Relaxed point defects in Zn3Al2S6 (C2)

Each is one defect in a periodic cell, named by the atoms that it adds and removes. Nearby atoms may have rearranged, and its site needn't be the most stable one. Unless it was free, the lattice is the bulk crystal's, which may come from another functional.

S in place of one Al atom (Al9S31Zn15, charge +1), loosely relaxed in r2SCAN:
55
Lattice="-6.0046 7.9414 0.0623 3.5334 7.9414 7.0116 8.4757 2.6471 -7.1361" pbc="T T T"
Al 6.081 5.238 -5.973
S 7.834 3.965 -5.479
Zn 3.572 7.932 -4.787
S 5.41 6.585 -4.219
S -0.563 9.25 -4.145
S 5.36 12.116 -3.926
Zn 1.258 5.377 -3.534
Zn 7.142 8.01 -3.531
Zn 1.252 10.713 -3.544
S 8.99 6.665 -3.004
S 3.062 3.898 -2.919
S 3.066 9.269 -2.937
Zn -1.058 7.847 -2.352
Zn 4.885 5.271 -2.308
Zn 4.869 15.889 -2.312
Zn 4.876 10.652 -2.249
S 0.695 6.587 -1.656
S 6.65 9.294 -1.739
S 0.656 11.905 -1.668
S 6.646 14.599 -1.666
Al 2.376 2.591 -1.165
Al 2.424 7.922 -1.189
Al 8.411 10.565 -1.235
Al 2.379 13.235 -1.166
S 4.204 6.665 -0.581
S 10.209 9.327 -0.631
S -1.772 3.987 -0.52
S -1.737 9.222 -0.547
S 4.167 12.009 -0.516
S 7.806 11.957 0.449
S 1.82 3.995 0.508
S -4.149 6.593 0.505
S 1.796 9.331 0.485
S 1.8 14.638 0.515
Al 3.612 5.255 1.092
S -2.36 7.836 1.113
Al 3.592 10.579 1.125
Al 3.612 15.857 1.106
S -0.734 6.642 1.514
S 5.331 9.258 1.57
S 5.356 14.555 1.612
S -0.661 11.897 1.675
Zn 7.109 10.557 2.174
Zn 1.132 13.207 2.211
Zn 1.094 2.661 2.285
Zn 1.161 8.024 2.254
S 2.909 6.583 2.846
S 2.962 11.881 2.905
Zn 4.765 8.039 3.423
Zn -1.259 10.764 3.589
S 0.559 9.25 4.129
S 0.579 14.527 4.092
Zn 2.451 10.531 4.759
S 4.214 9.19 5.345
Al -0.011 13.143 5.812

Zn in place of one S atom (Al10S29Zn16, charge +2), loosely relaxed in r2SCAN:
55
Lattice="-6.0046 7.9414 0.0623 3.5334 7.9414 7.0116 8.4757 2.6471 -7.1361" pbc="T T T"
Al 6.057 5.292 -5.96
S 7.8 3.99 -5.49
Zn 3.547 7.955 -4.848
S 5.393 6.618 -4.195
S 5.407 11.91 -4.193
S -0.595 9.246 -4.108
Zn 7.204 8.012 -3.567
Zn 1.237 5.431 -3.53
Zn 1.236 10.754 -3.543
S 9.024 6.619 -2.961
S 3.039 3.944 -2.946
S 3.012 9.261 -2.946
Zn 4.921 5.28 -2.349
Zn 4.802 10.655 -2.339
Zn 4.889 15.885 -2.28
Zn -1.103 7.919 -2.209
S 6.582 9.305 -1.65
S 6.644 14.56 -1.712
S 0.664 6.591 -1.63
S 0.641 11.899 -1.629
Al 2.423 2.597 -1.168
Al 2.361 7.946 -1.192
Al 8.402 10.61 -1.208
Al 2.357 13.224 -1.156
S 10.161 9.336 -0.624
S -1.819 4.023 -0.518
S 4.224 6.716 -0.54
S -1.796 9.299 -0.489
S 4.191 11.993 -0.542
S 1.805 4.018 0.495
Zn 5.724 8.487 0.512
S 1.852 9.296 0.546
S 7.749 11.993 0.456
S -4.219 6.681 0.563
S 1.721 14.671 0.58
Al 3.605 5.217 1.141
Al 3.668 10.508 1.085
Al 3.604 15.897 1.137
Al -2.422 7.906 1.195
S 5.311 14.56 1.596
S -0.686 6.608 1.736
S -0.647 11.875 1.663
Zn 7.213 10.635 2.218
Zn 1.09 2.661 2.262
Zn 1.1 7.917 2.278
Zn 1.149 13.124 2.285
S 2.972 6.589 2.864
S 3.037 11.824 2.862
Zn 4.805 7.932 3.463
Zn -1.259 10.708 3.557
S 0.55 9.241 4.145
S 0.618 14.508 4.108
Zn 2.402 10.568 4.772
S 4.234 9.256 5.212
Al -0.087 13.209 5.908

Zn in place of one S atom (Al10S29Zn16, charge +4), loosely relaxed in r2SCAN:
55
Lattice="-6.0046 7.9414 0.0623 3.5334 7.9414 7.0116 8.4757 2.6471 -7.1361" pbc="T T T"
Al 6.055 5.293 -5.999
S 7.776 3.943 -5.578
Zn 3.669 7.971 -4.82
S 5.396 6.559 -4.226
S -0.572 9.256 -4.215
Zn 7.159 8.001 -3.643
Zn 1.184 10.758 -3.592
Zn 1.223 5.314 -3.47
S 3.036 3.91 -2.965
S 9.017 6.589 -3.044
S 2.972 9.241 -2.992
Zn -1.091 7.912 -2.393
Zn 4.856 5.254 -2.314
Zn 4.725 10.196 -1.959
S 6.692 9.243 -1.783
S 0.604 6.574 -1.678
S 0.619 11.865 -1.689
Al 8.417 10.557 -1.336
Al 2.392 2.542 -1.227
Al 2.346 7.87 -1.206
Al 2.279 13.236 -1.246
S 10.214 9.347 -0.692
S -1.877 4.005 -0.573
S 4.181 6.683 -0.629
S -1.734 9.306 -0.594
S 4.122 11.939 -0.599
Zn 5.978 13.262 -0.075
S 1.866 3.976 0.449
S 1.767 9.346 0.43
S 7.791 11.907 0.435
S 1.785 14.625 0.444
S -4.225 6.683 0.506
Al -2.195 7.555 0.636
Al 3.536 15.9 1.019
Al 3.611 5.291 1.06
Al 3.546 10.503 1.186
S 5.32 9.226 1.51
S -0.637 11.894 1.524
S -0.599 6.556 1.682
S 5.326 14.613 1.655
Zn 0.695 2.961 2.042
Zn 1.152 7.961 2.15
Zn 7.048 10.491 2.233
Zn 1.117 13.237 2.173
S 2.959 6.613 2.805
S 2.942 11.903 2.86
Zn 4.756 8.062 3.417
Zn -0.832 10.936 3.501
S 0.582 9.244 4.069
S 0.543 14.525 4.062
Zn 2.284 5.395 4.629
Zn 2.476 10.568 4.731
S 4.18 9.2 5.323
S -1.89 11.948 5.264
Al -0.081 13.235 5.83

Zn in place of one S atom (Al10S29Zn16, charge -2), loosely relaxed in r2SCAN:
55
Lattice="-6.0046 7.9414 0.0623 3.5334 7.9414 7.0116 8.4757 2.6471 -7.1361" pbc="T T T"
Al 6.172 5.305 -5.947
S 7.873 3.975 -5.401
Zn 3.565 7.932 -4.785
S 5.435 6.622 -4.182
S 5.426 11.897 -4.169
S -0.409 9.259 -4.012
Zn 7.208 8.132 -3.6
Zn 1.309 10.728 -3.437
S 3.056 3.873 -3.017
S 8.969 6.654 -3.006
S 3.099 9.243 -2.87
Zn 4.788 5.277 -2.327
Zn 4.849 15.845 -2.263
Zn -1.085 7.867 -2.238
Zn 4.878 10.648 -2.195
S 0.707 6.533 -1.713
S 6.677 9.319 -1.702
S 6.671 14.559 -1.701
S 0.598 11.977 -1.635
Al 2.374 2.592 -1.245
Al 8.419 10.625 -1.169
Al 2.309 13.315 -1.17
Al 2.356 7.916 -1.135
S 10.174 9.309 -0.589
S 4.086 12.119 -0.627
S -1.71 4.025 -0.503
S 4.179 6.691 -0.519
S -1.845 9.291 -0.533
S 1.541 9.326 0.41
S 1.842 3.986 0.491
S 7.925 12.08 0.461
S -4.205 6.642 0.599
S 1.773 14.669 0.586
Al 3.561 10.416 0.887
Al 3.577 5.28 1.174
Al -2.441 7.942 1.174
Zn 5.435 9.04 1.238
Al 3.593 15.894 1.2
S -0.704 6.645 1.649
S 5.34 14.558 1.605
S -0.672 11.932 1.709
Zn 7.187 10.335 1.953
Zn 1.108 7.941 2.213
Zn 1.144 2.682 2.275
Zn 1.143 13.214 2.32
S 2.965 11.807 2.783
S 2.815 6.504 2.917
Zn 4.83 8.082 3.261
Zn 4.77 13.229 3.41
Zn -1.224 10.695 3.568
S 0.584 9.242 4.136
S 0.63 14.449 4.229
Zn 2.475 10.573 4.718
S 4.193 9.214 5.326
Al -0.017 13.167 5.945

Zn in place of one S atom (Al10S29Zn16, charge -4), relaxed in r2SCAN:
55
Lattice="-6.0046 7.9414 0.0623 3.5334 7.9414 7.0116 8.4757 2.6471 -7.1361" pbc="T T T"
Al 6.126 5.246 -5.983
S 7.854 3.955 -5.425
Zn 3.593 7.992 -4.711
S 5.452 6.583 -4.211
S -0.57 9.32 -4.153
S 5.492 11.857 -4.157
Zn 7.327 8.016 -3.774
Zn 1.187 5.42 -3.527
Zn 1.277 10.604 -3.498
S 2.986 3.954 -2.97
S 9.033 6.549 -3.031
S 3.152 9.269 -2.809
Zn 4.838 5.194 -2.378
Zn -1.143 7.975 -2.325
Zn 4.872 15.815 -2.318
S 6.922 9.382 -2.02
S 0.64 6.683 -1.681
S 0.645 11.92 -1.684
S 6.704 14.571 -1.716
Al 8.562 10.626 -1.27
Al 2.37 2.652 -1.223
Al 2.425 13.172 -1.166
Al 2.364 7.989 -1.103
Zn 4.88 9.816 -1.014
S 4.052 6.501 -0.606
S 10.286 9.292 -0.629
S -1.773 4.061 -0.472
S -1.84 9.361 -0.546
S 4.174 12.059 -0.524
S 7.939 11.959 0.399
S 1.775 3.965 0.535
S 1.69 9.38 0.502
S 1.823 14.635 0.493
S -4.174 6.676 0.636
Zn 5.588 8.427 0.899
Al 3.528 5.233 1.184
Al -2.402 8.003 1.186
Al 3.597 15.913 1.16
Al 3.851 10.386 1.272
S -0.655 6.663 1.538
S 5.366 14.626 1.645
S -0.67 11.975 1.72
Zn 6.426 10.483 1.845
Zn 1.127 7.957 2.193
Zn -4.785 10.477 2.349
Zn 1.033 13.399 2.37
S 2.828 6.517 2.894
S 2.864 12.07 2.886
Zn 4.564 8.61 3.012
Zn -1.236 10.66 3.546
S 0.674 9.309 4.094
S 0.501 14.626 4.249
Zn 2.48 10.73 4.706
S 4.177 9.314 5.285
Al -0.037 13.251 5.924

Zn in place of one S atom (Al10S29Zn16, charge +1, atomic moments summing to 0.5 μB), relaxed in r2SCAN:
55
Lattice="-6.0046 7.9414 0.0623 3.5334 7.9414 7.0116 8.4757 2.6471 -7.1361" pbc="T T T"
Al 6.023 5.237 -5.929
S 7.81 3.985 -5.473
Zn 3.551 7.955 -4.823
S 5.389 6.609 -4.179
S -0.514 9.199 -4.075
Zn 7.175 8.031 -3.534
Zn 1.234 10.743 -3.529
S 3.053 3.903 -2.959
S 9.043 6.689 -2.994
S 3.018 9.255 -2.918
Zn 4.875 5.288 -2.327
Zn 4.812 10.662 -2.33
Zn -1.063 7.868 -2.201
S 0.691 6.512 -1.656
S 0.645 11.952 -1.652
S 6.639 14.568 -1.722
S 6.559 9.302 -1.584
Al 2.431 2.608 -1.163
Al 2.339 7.918 -1.178
Al 8.392 10.593 -1.159
Al 2.363 13.29 -1.198
S 10.175 9.325 -0.615
S 4.159 12.058 -0.609
S -1.844 3.955 -0.505
S 4.225 6.756 -0.507
S -1.795 9.281 -0.497
S 1.836 4.024 0.518
S 1.652 9.302 0.469
S -4.203 6.661 0.57
S 7.743 11.874 0.573
S 1.779 14.651 0.556
Zn 5.512 8.77 0.666
Al 3.499 10.527 0.922
Al 3.633 15.858 1.142
Al 3.619 5.267 1.168
Al -2.418 7.907 1.193
S 5.356 14.533 1.585
S -0.647 11.897 1.673
S -0.697 6.603 1.76
Zn 1.081 2.68 2.269
Zn 1.111 7.912 2.273
Zn 7.064 10.319 2.277
Zn 1.17 13.152 2.263
S 3.009 11.782 2.812
S 3.067 6.706 2.857
S -3.068 9.266 2.939
Zn 5.08 8.176 3.296
Zn 4.773 13.298 3.431
Zn -1.246 10.706 3.555
S 0.655 14.479 4.131
S 0.537 9.216 4.17
Zn 2.424 10.536 4.752
Zn -3.535 13.319 4.807
S 4.275 9.245 5.188
Al -0.072 13.193 5.904

Zn in place of one S atom (Al10S29Zn16, charge +3, atomic moments summing to 0.3 μB), loosely relaxed in r2SCAN:
55
Lattice="-6.0046 7.9414 0.0623 3.5334 7.9414 7.0116 8.4757 2.6471 -7.1361" pbc="T T T"
Al 6.086 5.292 -5.994
S 7.788 3.92 -5.564
Zn 3.663 7.959 -4.854
S 5.413 6.56 -4.23
S -0.576 9.227 -4.171
Zn 7.21 8.041 -3.702
Zn 1.206 10.715 -3.587
Zn 1.212 5.319 -3.478
S 9.037 6.587 -3.064
S 3.032 3.919 -2.964
S 3.002 9.232 -3.012
Zn 4.866 5.254 -2.323
Zn -1.13 7.91 -2.272
Zn 4.831 10.389 -2.314
S 6.666 9.242 -1.811
S 0.635 6.592 -1.687
S 0.635 11.867 -1.699
Al 8.405 10.537 -1.349
Al 2.304 13.236 -1.262
Al 2.387 2.558 -1.216
Al 2.383 7.882 -1.215
S 10.193 9.326 -0.684
S 4.15 11.917 -0.675
S -1.84 3.999 -0.564
S 4.195 6.667 -0.622
S -1.809 9.302 -0.533
Zn 5.983 13.253 -0.11
S 1.781 9.326 0.431
S 7.807 11.9 0.436
S 1.787 14.602 0.445
S 1.824 3.996 0.453
S -4.25 6.684 0.527
Al 3.527 15.888 1.044
Al 3.596 5.276 1.059
Al -2.423 7.908 1.135
Al 3.575 10.487 1.129
S 5.347 9.222 1.512
S -0.656 11.888 1.547
S -0.682 6.6 1.594
S 5.321 14.586 1.64
Zn 0.833 2.828 2.083
Zn 1.1 7.913 2.138
Zn 7.07 10.49 2.248
Zn 1.111 13.212 2.193
S 2.946 6.606 2.806
S 2.956 11.88 2.824
Zn 4.759 8.054 3.414
Zn -1.001 10.792 3.452
S 0.57 9.229 4.059
S 0.555 14.524 4.067
Zn 2.323 5.368 4.649
Zn 2.447 10.568 4.716
S 4.171 9.217 5.301
S -1.839 11.955 5.267
Al -0.022 13.274 5.877

Zn in place of one S atom (Al10S29Zn16, charge -1, atomic moments summing to 0.5 μB), relaxed in r2SCAN:
55
Lattice="-6.0046 7.9414 0.0623 3.5334 7.9414 7.0116 8.4757 2.6471 -7.1361" pbc="T T T"
Al 6.092 5.248 -5.935
S 7.855 3.975 -5.432
Zn 3.572 7.937 -4.792
S 5.423 6.614 -4.183
S 5.422 11.909 -4.184
S -0.415 9.207 -4.03
Zn 7.172 8.119 -3.564
Zn 1.283 10.738 -3.474
S 3.061 3.886 -2.97
S 8.995 6.701 -3.016
S 3.062 9.241 -2.881
Zn 4.818 5.301 -2.321
Zn 4.849 10.661 -2.26
Zn -1.06 7.859 -2.205
S 0.707 6.503 -1.689
S 0.619 11.99 -1.652
S 6.651 14.561 -1.71
S 6.618 9.318 -1.632
Al 2.395 2.611 -1.189
Al 2.33 13.335 -1.198
Al 2.35 7.907 -1.137
Al 8.409 10.601 -1.143
S 10.189 9.305 -0.605
S 4.09 12.11 -0.642
S -1.788 3.974 -0.502
S 4.198 6.708 -0.512
S -1.83 9.287 -0.511
S 1.516 9.308 0.419
S 1.836 4.005 0.522
S -4.203 6.647 0.588
S 7.852 11.927 0.57
S 1.788 14.667 0.573
Al 3.459 10.468 0.849
Zn 5.384 9.092 0.986
Al 3.595 5.284 1.177
Al -2.43 7.925 1.186
Al 3.636 15.86 1.169
S 5.37 14.529 1.597
S -0.7 6.627 1.694
S -0.663 11.918 1.695
Zn 7.088 10.209 2.244
Zn 1.112 2.683 2.287
Zn 1.121 7.916 2.254
Zn 1.149 13.199 2.292
S 2.965 11.793 2.774
S 2.965 6.627 2.887
Zn 5.107 8.267 3.259
Zn 4.767 13.236 3.41
Zn -1.227 10.696 3.567
S 0.558 9.222 4.169
S 0.649 14.467 4.196
Zn 2.445 10.56 4.716
Zn -3.575 13.273 4.806
S 4.237 9.241 5.246
Al -0.047 13.176 5.924

Zn in place of one S atom (Al10S29Zn16, charge -3, atomic moments summing to 0.5 μB), loosely relaxed in r2SCAN:
55
Lattice="-6.0046 7.9414 0.0623 3.5334 7.9414 7.0116 8.4757 2.6471 -7.1361" pbc="T T T"
Al 6.111 5.259 -5.971
S 7.859 3.978 -5.432
Zn 3.597 7.996 -4.758
S 5.436 6.594 -4.211
S 5.475 11.85 -4.154
S -0.456 9.267 -4.075
Zn 7.32 8.014 -3.761
Zn 1.329 10.685 -3.477
S 3.021 3.892 -3.031
S 9.049 6.565 -3.016
S 3.131 9.255 -2.824
Zn 4.831 5.209 -2.379
Zn -1.122 7.901 -2.252
Zn 4.887 15.839 -2.315
S 6.881 9.336 -1.977
S 0.673 6.586 -1.694
S 0.646 11.944 -1.665
S 6.696 14.564 -1.717
Al 8.521 10.608 -1.262
Al 2.382 2.632 -1.233
Al 2.357 7.941 -1.126
Zn 4.787 9.901 -1.139
Al 2.387 13.241 -1.133
S 4.109 6.55 -0.597
S 10.273 9.308 -0.622
S -1.803 4.057 -0.48
S -1.836 9.342 -0.536
S 4.108 12.071 -0.444
S 7.914 11.946 0.435
S 1.798 3.978 0.506
S 1.597 9.34 0.457
S 1.786 14.692 0.538
S -4.194 6.691 0.605
Zn 5.528 8.804 0.903
Al 3.622 15.9 1.15
Al 3.554 5.239 1.166
Al -2.413 7.986 1.195
Al 3.603 10.362 1.173
S -0.667 6.637 1.54
S 5.382 14.603 1.613
S -0.66 11.957 1.707
Zn 6.993 10.273 2.023
Zn 1.097 7.935 2.211
Zn -4.776 10.508 2.338
Zn 1.055 13.361 2.363
S 2.849 6.538 2.876
S 2.88 12.007 2.871
Zn 4.47 8.69 3.018
Zn 4.749 13.318 3.431
Zn -1.256 10.661 3.535
S 0.647 9.298 4.11
S 0.511 14.631 4.208
Zn 2.458 10.712 4.733
S 4.172 9.304 5.291
Al -0.055 13.262 5.896

Zn in place of one Al atom (Al9S30Zn16, charge -1), relaxed in r2SCAN:
55
Lattice="-6.0046 7.9414 0.0623 3.5334 7.9414 7.0116 8.4757 2.6471 -7.1361" pbc="T T T"
Al 6.076 5.28 -5.955
S 7.815 3.98 -5.468
Zn 3.583 7.953 -4.882
S 5.422 6.609 -4.201
S -0.567 9.252 -4.151
S 5.424 11.909 -4.168
Zn 7.259 8.089 -3.61
Zn 1.239 5.415 -3.536
Zn 1.254 10.702 -3.537
S 3.043 3.966 -2.953
S 9.042 6.593 -2.981
S 3.055 9.239 -2.945
Zn 4.896 5.291 -2.327
Zn 4.908 10.606 -2.338
Zn 4.894 15.855 -2.311
Zn -1.13 7.964 -2.238
S 0.652 6.627 -1.678
S 6.658 9.263 -1.713
S 0.66 11.911 -1.667
S 6.662 14.54 -1.733
Al 2.434 2.612 -1.175
Al 2.398 7.917 -1.183
Al 8.397 10.569 -1.25
Al 2.403 13.207 -1.169
S 4.189 6.662 -0.578
S 10.184 9.312 -0.648
S -1.772 9.373 -0.571
S 4.182 11.943 -0.561
S -1.821 4.013 -0.516
S 1.815 4.006 0.518
S -4.25 6.655 0.535
S 1.817 9.293 0.523
S 7.82 11.957 0.454
S 1.806 14.605 0.517
Al 3.603 5.256 1.111
Zn -2.37 7.894 1.144
Al 3.595 10.55 1.122
Al 3.6 15.861 1.105
S 5.344 9.259 1.613
S 5.33 14.554 1.599
S -0.598 6.536 1.656
S -0.655 11.91 1.673
Zn 1.095 7.88 2.249
Zn 7.117 10.582 2.193
Zn 1.141 2.618 2.278
Zn 1.106 13.232 2.266
S 2.978 6.583 2.883
S 2.955 11.891 2.88
Zn 4.773 8.046 3.493
Zn -1.279 10.676 3.527
S 0.572 9.237 4.122
S 0.571 14.536 4.141
Zn 2.408 10.572 4.764
S 4.196 9.278 5.344
Al -0.095 13.215 5.923

Al in place of one S atom (Al11S29Zn15, charge +1), relaxed in r2SCAN:
55
Lattice="-6.0046 7.9414 0.0623 3.5334 7.9414 7.0116 8.4757 2.6471 -7.1361" pbc="T T T"
Al 6.012 5.203 -5.918
S 7.816 3.983 -5.44
Zn 3.532 7.962 -4.82
S 5.371 6.606 -4.186
S -0.46 9.185 -4.033
Zn 7.163 8.011 -3.576
Zn 1.253 10.746 -3.487
S 3.062 3.891 -2.953
S 9.036 6.727 -3.011
S 3.03 9.249 -2.89
Zn 4.874 5.265 -2.357
Zn 4.785 10.706 -2.315
Zn -1.04 7.832 -2.179
S 0.716 6.473 -1.652
S 6.639 14.574 -1.718
S 6.546 9.311 -1.574
S 0.649 11.985 -1.63
Al 2.307 7.932 -1.151
Al 2.353 13.347 -1.208
Al 2.434 2.615 -1.149
Al 8.41 10.593 -1.127
S 10.185 9.321 -0.601
S 4.125 12.12 -0.628
S -1.847 3.903 -0.507
S 4.239 6.778 -0.476
S -1.803 9.27 -0.498
S 1.53 9.315 0.441
S 1.852 4.042 0.531
Al 5.393 8.771 0.508
S -4.204 6.657 0.575
S 7.732 11.813 0.63
S 1.763 14.675 0.578
Al 3.464 10.47 0.796
Al 3.625 5.275 1.224
Al -2.427 7.911 1.197
Al 3.644 15.859 1.163
S 5.356 14.517 1.59
S -0.646 11.898 1.688
S -0.703 6.612 1.76
Zn 1.086 2.693 2.273
Zn 1.12 7.913 2.268
Zn 7.047 10.185 2.337
Zn 1.189 13.13 2.284
S 3.023 11.736 2.752
S 3.094 6.75 2.869
S -3.068 9.271 2.941
Zn 5.278 8.295 3.283
Zn 4.762 13.253 3.418
Zn -1.238 10.698 3.571
S 0.53 9.197 4.185
S 0.678 14.448 4.159
Zn 2.442 10.523 4.708
Zn -3.515 13.347 4.798
S 4.299 9.243 5.18
Al -0.058 13.175 5.923

Al in place of one S atom (Al11S29Zn15, charge +3), loosely relaxed in r2SCAN:
55
Lattice="-6.0046 7.9414 0.0623 3.5334 7.9414 7.0116 8.4757 2.6471 -7.1361" pbc="T T T"
Al 6.081 5.288 -5.963
S 7.803 3.978 -5.466
Zn 3.523 7.956 -4.851
S 5.375 6.611 -4.206
S -0.599 9.251 -4.079
Zn 7.205 7.983 -3.671
Zn 1.209 5.462 -3.538
Zn 1.24 10.759 -3.518
S 8.995 6.624 -2.972
S 3.014 3.98 -2.929
S 3.014 9.264 -2.943
Zn 4.92 5.268 -2.374
Zn 4.757 10.71 -2.368
Zn 4.858 15.843 -2.262
Zn -1.108 7.932 -2.169
S 6.588 9.323 -1.725
S 6.647 14.561 -1.697
S 0.661 6.594 -1.62
S 0.618 11.896 -1.603
Al 2.332 7.973 -1.197
Al 8.434 10.636 -1.215
Al 2.33 13.231 -1.182
Al 2.444 2.63 -1.135
S 10.163 9.341 -0.623
S 4.179 12.038 -0.561
S -1.772 4.018 -0.5
S 4.236 6.739 -0.537
S -1.789 9.321 -0.47
Al 5.775 8.404 0.246
S 7.754 12.013 0.44
S 1.824 4.066 0.514
S 1.867 9.313 0.545
S -4.217 6.674 0.569
S 1.663 14.732 0.585
Al 3.708 10.508 1.041
Al 3.624 5.224 1.2
Al -2.424 7.912 1.194
Al 3.606 15.938 1.156
S 5.285 14.568 1.579
S -0.67 6.627 1.698
S -0.633 11.88 1.671
Zn 1.09 2.669 2.246
Zn 1.097 7.942 2.269
Zn 7.333 10.753 2.271
Zn 1.145 13.117 2.318
S 3.057 11.825 2.835
S 2.954 6.595 2.907
S -3.062 9.285 2.93
Zn -1.26 10.719 3.569
Zn 4.691 7.705 3.913
S 0.554 9.254 4.134
S 0.634 14.472 4.17
Zn 2.392 10.597 4.745
S 4.203 9.324 5.334
Al -0.057 13.161 5.965

Al in place of one S atom (Al11S29Zn15, charge +5), relaxed in r2SCAN:
55
Lattice="-6.0046 7.9414 0.0623 3.5334 7.9414 7.0116 8.4757 2.6471 -7.1361" pbc="T T T"
Al 5.963 5.317 -5.968
S 7.841 3.997 -5.36
Zn 3.584 7.783 -4.574
S 5.485 6.554 -4.129
S -0.53 9.271 -4.128
Zn 1.269 5.407 -3.459
Zn 7.205 8.033 -3.51
Zn 1.232 10.579 -3.311
S 3.059 3.927 -2.902
S 9.057 6.61 -2.906
S 3.091 9.231 -2.85
Zn -1.01 7.914 -2.318
Zn 4.887 5.253 -2.222
Zn 4.81 10.283 -1.767
S 0.664 6.578 -1.583
S 6.766 9.245 -1.65
S 0.676 11.909 -1.597
S 6.643 14.482 -1.641
Al 8.374 10.693 -1.218
Al 2.509 2.647 -1.136
Al 2.394 7.879 -1.07
Al 2.426 13.17 -1.078
S 10.262 9.326 -0.637
S 4.248 6.699 -0.54
S -1.687 9.347 -0.527
S -1.795 4.084 -0.436
S 4.259 12 -0.44
Al 0.027 0.079 0.018
S 1.891 4.031 0.52
S 1.806 9.363 0.538
S 7.774 11.981 0.5
S 1.846 14.668 0.527
S -4.189 6.649 0.658
Al -2.116 7.634 0.735
Al 3.689 5.314 1.136
Al 3.597 10.575 1.22
Al 3.655 15.786 1.238
S 5.359 9.266 1.625
S -0.596 11.894 1.624
S 5.413 14.51 1.634
S -0.58 6.578 1.784
Zn 0.846 3.06 2.201
Zn 1.19 7.99 2.243
Zn 7.115 10.563 2.233
Zn 1.17 13.249 2.227
S 2.975 6.593 2.896
S 2.983 11.932 2.953
Zn 4.839 7.923 3.352
Zn -0.863 11.019 3.639
S 0.597 9.269 4.141
S 0.601 14.531 4.175
Zn -3.513 13.163 4.728
Zn 2.34 10.697 4.767
S 4.202 9.293 5.299
Al -0.083 13.145 5.837

Al in place of one S atom (Al11S29Zn15, charge -1), loosely relaxed in r2SCAN:
55
Lattice="-6.0046 7.9414 0.0623 3.5334 7.9414 7.0116 8.4757 2.6471 -7.1361" pbc="T T T"
Al 6.17 5.299 -5.949
S 7.875 3.972 -5.418
Zn 3.571 7.933 -4.791
S 5.435 6.618 -4.184
S -0.434 9.252 -4.027
Zn 7.171 8.124 -3.551
Zn 1.285 10.736 -3.459
S 3.067 3.877 -3.017
S 8.965 6.659 -3.004
S 3.071 9.244 -2.884
Zn 4.806 5.285 -2.341
Zn 4.847 10.675 -2.268
Zn 4.856 15.844 -2.263
Zn -1.083 7.861 -2.237
S 0.699 6.521 -1.703
S 6.664 14.546 -1.702
S 6.62 9.337 -1.629
S 0.598 11.973 -1.636
Al 2.394 2.56 -1.261
Al 2.343 7.91 -1.15
Al 8.421 10.627 -1.162
Al 2.312 13.307 -1.176
S 10.173 9.307 -0.594
S 4.096 12.101 -0.631
S -1.712 4.004 -0.517
S 4.187 6.706 -0.516
S -1.827 9.273 -0.528
S 1.579 9.311 0.432
S 1.837 3.968 0.458
S 7.907 12.072 0.471
S -4.204 6.633 0.588
S 1.772 14.665 0.596
Al 3.55 10.451 0.891
Al 3.576 5.251 1.154
Al -2.439 7.922 1.173
Al 5.52 8.954 1.175
Al 3.613 15.886 1.197
S 5.351 14.549 1.601
S -0.714 6.625 1.697
S -0.665 11.918 1.691
Zn 7.199 10.405 2.005
Zn 1.1 7.923 2.23
Zn 1.139 2.686 2.263
Zn 1.149 13.182 2.32
S 2.984 11.793 2.782
S 2.835 6.496 2.902
S -3.043 9.262 2.946
Zn 4.851 7.937 3.23
Zn 4.781 13.238 3.414
Zn -1.221 10.701 3.562
S 0.571 9.227 4.141
S 0.636 14.431 4.22
Zn 2.474 10.542 4.714
S 4.231 9.181 5.212
Al -0.023 13.148 5.945

Al in place of one S atom (Al11S29Zn15, charge -3), loosely relaxed in r2SCAN:
55
Lattice="-6.0046 7.9414 0.0623 3.5334 7.9414 7.0116 8.4757 2.6471 -7.1361" pbc="T T T"
Al 6.129 5.27 -5.968
S 7.854 3.966 -5.428
Zn 3.607 7.996 -4.739
S 5.454 6.599 -4.199
S -0.549 9.322 -4.128
S 5.482 11.839 -4.146
Zn 7.334 8.029 -3.753
Zn 1.191 5.425 -3.524
Zn 1.282 10.64 -3.496
S 3 3.947 -2.993
S 9.049 6.561 -3.02
S 3.124 9.249 -2.807
Zn 4.854 5.206 -2.376
Zn -1.141 7.955 -2.32
Zn 4.881 15.841 -2.303
S 6.904 9.331 -1.953
S 0.62 6.642 -1.661
S 0.653 11.923 -1.668
S 6.695 14.573 -1.719
Al 8.537 10.628 -1.255
Al 2.37 2.618 -1.244
Al 2.42 13.195 -1.163
Al 2.328 7.96 -1.101
Zn 4.786 9.891 -1.136
S 4.054 6.513 -0.607
S -1.839 9.343 -0.55
S 10.273 9.311 -0.616
S -1.767 4.058 -0.478
S 4.181 12.075 -0.505
S 7.922 12.002 0.402
S 1.774 3.944 0.51
S 1.714 9.375 0.518
S 1.824 14.635 0.522
S -4.179 6.68 0.615
Al 5.612 8.616 0.871
Al 3.524 5.214 1.167
Al -2.408 7.994 1.19
Al 3.609 15.925 1.172
Al 3.821 10.44 1.251
S -0.661 6.653 1.548
S -0.681 11.948 1.708
S 5.367 14.626 1.653
Zn 6.58 10.565 1.899
Zn 1.105 7.954 2.2
Zn -4.779 10.481 2.354
Zn 1.044 13.332 2.358
S 2.835 6.525 2.879
S 2.893 12.02 2.89
Zn 4.543 8.482 3.005
Zn -1.254 10.653 3.545
S 0.657 9.299 4.104
S 0.514 14.599 4.212
Zn 2.473 10.697 4.73
S 4.183 9.27 5.239
Al -0.04 13.243 5.912
